Relaxed structures from a DFT study of these cases:
- the F-F pair (F on Cu's site) in Cu (Fm-3m); 108-site supercell
- F on Cu's site in Cu (Fm-3m); 108-site supercell

They can include metastable forms, forms that only their symmetry keeps from distorting, and reference structures, such as a clean host or a free molecule. Many lattices were held, and may come from another functional. Learned potentials proposed many of the starting structures, and made any amorphous part.

A supercell with F in place of Cu and F in place of Cu (106 Cu and 2 F atoms), relaxed in r2SCAN:
108
Lattice="0 0 10.7158 10.7158 0 0 0 10.7158 0" pbc="T T T"
F 6.653 0.488 0
Cu 1.753 1.786 0
Cu 8.977 1.794 0
F 4.832 2.118 0
Cu 0.008 3.593 0
Cu 7.187 3.623 0
Cu 3.474 3.685 0
Cu 1.759 5.385 0
Cu 5.362 5.379 0
Cu 8.952 5.379 0
Cu 0.001 7.146 0
Cu 3.554 7.134 0
Cu 7.16 7.154 0
Cu 1.767 8.909 0
Cu 5.35 8.881 0
Cu 8.927 8.934 0
Cu 3.519 10.659 0
Cu 10.706 10.7 0
Cu 3.533 1.771 1.824
Cu 7.167 1.789 1.766
Cu 10.713 1.783 1.799
Cu 1.769 3.577 1.802
Cu 5.375 3.61 1.809
Cu 8.935 3.571 1.784
Cu 3.567 5.376 1.804
Cu 7.152 5.365 1.79
Cu 10.709 5.365 1.799
Cu 5.362 7.147 1.798
Cu 8.933 7.147 1.792
Cu 1.779 7.15 1.8
Cu 3.573 8.923 1.788
Cu 7.159 8.908 1.79
Cu 10.711 8.926 1.793
Cu 1.777 10.708 1.79
Cu 5.36 10.685 1.774
Cu 8.95 10.702 1.788
Cu 1.779 1.786 3.583
Cu 5.368 1.779 3.55
Cu 8.93 1.775 3.567
Cu 3.574 3.574 3.571
Cu 7.147 3.557 3.56
Cu 10.708 3.573 3.581
Cu 1.781 5.362 3.583
Cu 5.36 5.366 3.584
Cu 8.929 5.356 3.579
Cu 7.15 7.133 3.588
Cu 10.712 7.146 3.582
Cu 3.57 7.15 3.582
Cu 1.786 8.931 3.579
Cu 5.369 8.929 3.57
Cu 8.928 8.932 3.575
Cu 0.009 10.711 3.588
Cu 3.586 10.711 3.563
Cu 7.15 10.711 3.554
Cu 1.803 0.001 5.358
Cu 5.367 -0.001 5.358
Cu 3.58 1.785 5.358
Cu 7.147 1.778 5.358
Cu 10.711 1.782 5.358
Cu 1.787 3.573 5.358
Cu 5.361 3.565 5.358
Cu 8.921 3.563 5.358
Cu 7.144 5.338 5.358
Cu 3.572 5.357 5.358
Cu 10.713 5.358 5.358
Cu 1.783 7.146 5.358
Cu 5.362 7.149 5.358
Cu 8.932 7.144 5.358
Cu 3.579 8.937 5.358
Cu 7.148 8.932 5.358
Cu 10.714 8.928 5.358
Cu 8.927 10.713 5.358
Cu 1.779 1.786 7.133
Cu 8.93 1.775 7.149
Cu 3.574 3.574 7.145
Cu 10.708 3.573 7.134
Cu 1.781 5.362 7.133
Cu 5.36 5.366 7.131
Cu 8.929 5.356 7.137
Cu 7.15 7.133 7.128
Cu 10.712 7.146 7.134
Cu 3.57 7.15 7.134
Cu 1.786 8.931 7.136
Cu 5.369 8.929 7.146
Cu 8.928 8.932 7.141
Cu 0.009 10.711 7.128
Cu 5.368 1.779 7.165
Cu 7.147 3.557 7.156
Cu 3.586 10.711 7.153
Cu 7.15 10.711 7.162
Cu 3.533 1.771 8.892
Cu 7.167 1.789 8.95
Cu 10.713 1.783 8.917
Cu 1.769 3.577 8.914
Cu 5.375 3.61 8.907
Cu 8.935 3.571 8.932
Cu 3.567 5.376 8.912
Cu 7.152 5.365 8.926
Cu 10.709 5.365 8.917
Cu 5.362 7.147 8.918
Cu 8.933 7.147 8.923
Cu 1.779 7.15 8.916
Cu 3.573 8.923 8.928
Cu 7.159 8.908 8.926
Cu 10.711 8.926 8.923
Cu 1.777 10.708 8.926
Cu 5.36 10.685 8.941
Cu 8.95 10.702 8.928

A supercell with F in place of Cu and F in place of Cu (106 Cu and 2 F atoms), relaxed in r2SCAN:
108
Lattice="0 0 10.7158 10.7158 0 0 0 10.7158 0" pbc="T T T"
Cu 0 0 0
Cu 1.781 1.787 0
Cu 8.935 1.787 0
Cu 5.358 1.874 0
Cu 0 3.586 0
Cu 3.557 3.579 -0.001
Cu 7.158 3.579 0.001
Cu 1.782 5.358 0
Cu 5.358 5.358 0
Cu 8.934 5.358 0
Cu 0 7.13 0
Cu 3.557 7.137 -0.001
Cu 7.158 7.137 0.001
Cu 5.358 8.842 0
Cu 1.781 8.929 0
Cu 8.935 8.929 0
F 4.097 0 0.064
Cu 1.776 0 1.785
Cu 8.928 0 1.783
Cu 3.552 1.825 1.824
Cu 7.16 1.825 1.824
Cu 10.712 1.782 1.782
Cu 1.775 3.572 1.785
Cu 5.357 3.581 1.796
Cu 8.937 3.572 1.786
Cu 3.562 5.358 1.792
Cu 7.151 5.358 1.794
Cu 10.713 5.358 1.788
Cu 1.775 7.144 1.785
Cu 5.357 7.135 1.796
Cu 8.937 7.143 1.786
Cu 3.552 8.891 1.824
Cu 7.16 8.891 1.824
Cu 10.712 8.934 1.782
Cu 5.369 0 1.872
Cu 3.557 0 3.578
Cu 7.156 0 3.579
Cu 10.712 0 3.584
Cu 1.775 1.783 3.57
Cu 5.357 1.795 3.58
Cu 8.936 1.784 3.573
Cu 3.562 3.588 3.587
Cu 7.151 3.589 3.591
Cu 10.713 3.571 3.573
Cu 1.774 5.358 3.573
Cu 5.357 5.358 3.576
Cu 8.938 5.358 3.577
Cu 3.562 7.128 3.587
Cu 7.151 7.127 3.591
Cu 10.713 7.145 3.573
Cu 1.775 8.932 3.57
Cu 5.357 8.92 3.58
Cu 8.936 8.931 3.573
Cu 1.783 0 5.357
Cu 5.358 0 5.358
Cu 8.933 0 5.359
Cu 0 1.785 5.358
Cu 3.564 1.792 5.356
Cu 7.152 1.792 5.36
Cu 1.776 3.573 5.356
Cu 5.358 3.576 5.358
Cu 8.94 3.573 5.36
Cu 0 5.358 5.358
Cu 3.565 5.358 5.355
Cu 7.151 5.358 5.361
Cu 1.776 7.143 5.356
Cu 5.358 7.14 5.358
Cu 8.94 7.143 5.36
Cu 0 8.931 5.358
Cu 3.564 8.924 5.356
Cu 7.152 8.924 5.36
Cu 0.004 0 7.132
Cu 3.56 0 7.137
Cu 7.159 0 7.138
Cu 1.78 1.784 7.143
Cu 5.359 1.795 7.135
Cu 8.941 1.783 7.146
Cu 0.003 3.571 7.143
Cu 3.564 3.589 7.125
Cu 7.154 3.588 7.129
Cu 1.778 5.358 7.139
Cu 5.359 5.358 7.139
Cu 8.942 5.358 7.142
Cu 0.003 7.145 7.143
Cu 3.564 7.127 7.125
Cu 7.154 7.128 7.129
Cu 1.78 8.931 7.143
Cu 5.359 8.92 7.135
Cu 8.941 8.932 7.146
Cu 5.347 0 8.843
Cu 1.788 0 8.933
Cu 8.94 0 8.931
Cu 0.004 1.782 8.934
Cu 3.556 1.825 8.892
Cu 7.163 1.825 8.892
Cu 1.779 3.572 8.929
Cu 5.358 3.581 8.92
Cu 8.941 3.572 8.931
Cu 0.002 5.358 8.928
Cu 3.564 5.358 8.922
Cu 7.154 5.358 8.924
Cu 1.779 7.143 8.929
Cu 5.358 7.135 8.92
Cu 8.941 7.144 8.931
Cu 0.004 8.934 8.934
Cu 3.556 8.891 8.892
Cu 7.163 8.891 8.892
F 6.619 0 10.652

A supercell with F in place of Cu and F in place of Cu (106 Cu and 2 F atoms), relaxed in r2SCAN:
108
Lattice="0 0 10.7158 10.7158 0 0 0 10.7158 0" pbc="T T T"
Cu 0.01 -0.001 0.005
Cu 5.352 1.788 0.004
Cu 8.949 1.813 0.006
Cu 0.008 3.578 0.005
Cu 7.136 3.564 0.005
Cu 5.358 5.355 0.003
Cu 8.926 5.356 0.001
Cu 0.005 7.133 0.001
Cu 7.14 7.141 0.001
Cu 5.338 8.915 0.003
Cu 8.96 8.895 0.009
Cu 5.36 0.001 1.78
Cu 8.943 -0.001 1.815
F 3.112 1.794 1.796
Cu 7.131 1.795 1.796
Cu 10.694 1.787 1.792
Cu 1.757 3.623 1.796
Cu 5.365 3.573 1.785
Cu 8.922 3.577 1.791
Cu 3.578 5.358 1.79
Cu 7.148 5.367 1.788
Cu 10.706 5.367 1.792
Cu 1.786 7.143 1.791
Cu 5.362 7.147 1.782
Cu 8.927 7.146 1.791
Cu 3.58 8.932 1.785
Cu 7.146 8.91 1.804
Cu 10.709 8.927 1.791
Cu 1.765 10.672 1.793
Cu 0.008 0.003 3.584
Cu 7.134 0.007 3.561
Cu 1.758 1.793 3.625
Cu 5.361 1.788 3.566
Cu 8.923 1.792 3.577
Cu 3.581 3.603 3.602
Cu 7.136 3.584 3.579
Cu 10.712 3.576 3.576
Cu 1.786 5.363 3.584
Cu 5.356 5.359 3.566
Cu 8.924 5.36 3.575
Cu 3.574 7.145 3.574
Cu 7.139 7.136 3.58
Cu 10.713 7.143 3.577
Cu 1.788 8.924 3.578
Cu 5.358 8.935 3.564
Cu 8.925 8.931 3.575
Cu 3.576 10.692 3.604
Cu 5.357 0.005 5.351
Cu 8.928 0.001 5.355
Cu 3.581 1.789 5.358
Cu 7.15 1.792 5.36
Cu 10.709 1.791 5.368
Cu 1.789 3.582 5.364
Cu 5.358 3.57 5.354
Cu 8.926 3.579 5.357
Cu 3.572 5.372 5.371
Cu 7.141 5.362 5.36
Cu 10.712 5.361 5.362
Cu 1.782 7.141 5.361
Cu 5.359 7.145 5.355
Cu 8.928 7.143 5.358
Cu 3.575 8.917 5.366
Cu 7.142 8.928 5.352
Cu 10.712 8.926 5.359
Cu 1.79 10.71 5.363
Cu 7.142 0.001 7.129
Cu 1.792 1.788 7.145
Cu 5.367 1.783 7.143
Cu 8.931 1.792 7.141
Cu 0.001 3.576 7.144
Cu 3.578 3.575 7.143
Cu 7.143 3.58 7.135
Cu 1.783 5.358 7.144
Cu 5.362 5.357 7.143
Cu 8.929 5.358 7.145
Cu 3.575 7.141 7.141
Cu 7.147 7.137 7.134
Cu 10.712 7.139 7.142
Cu 1.786 8.923 7.142
Cu 5.362 8.934 7.14
Cu 8.929 8.925 7.138
Cu 0.009 10.715 7.135
Cu 3.57 10.712 7.134
Cu 5.337 0.002 8.915
Cu 8.978 0.002 8.884
Cu 0 1.79 8.928
Cu 3.584 1.785 8.932
Cu 7.147 1.812 8.903
Cu 1.792 3.576 8.927
Cu 5.36 3.566 8.932
Cu 8.929 3.573 8.931
Cu 3.576 5.366 8.917
Cu 7.143 5.355 8.928
Cu 10.712 5.357 8.93
Cu 1.785 7.138 8.926
Cu 5.36 7.141 8.932
Cu 8.929 7.142 8.928
Cu 0.002 8.922 8.929
Cu 3.575 8.913 8.916
Cu 7.135 8.894 8.896
Cu 1.791 10.708 8.925
F 7.391 10.605 10.442
Cu 1.768 1.787 10.675
Cu 3.577 3.606 10.693
Cu 1.786 5.358 10.713
Cu 3.564 7.131 10.714
Cu 1.789 8.921 10.713
Cu 3.59 10.69 10.692
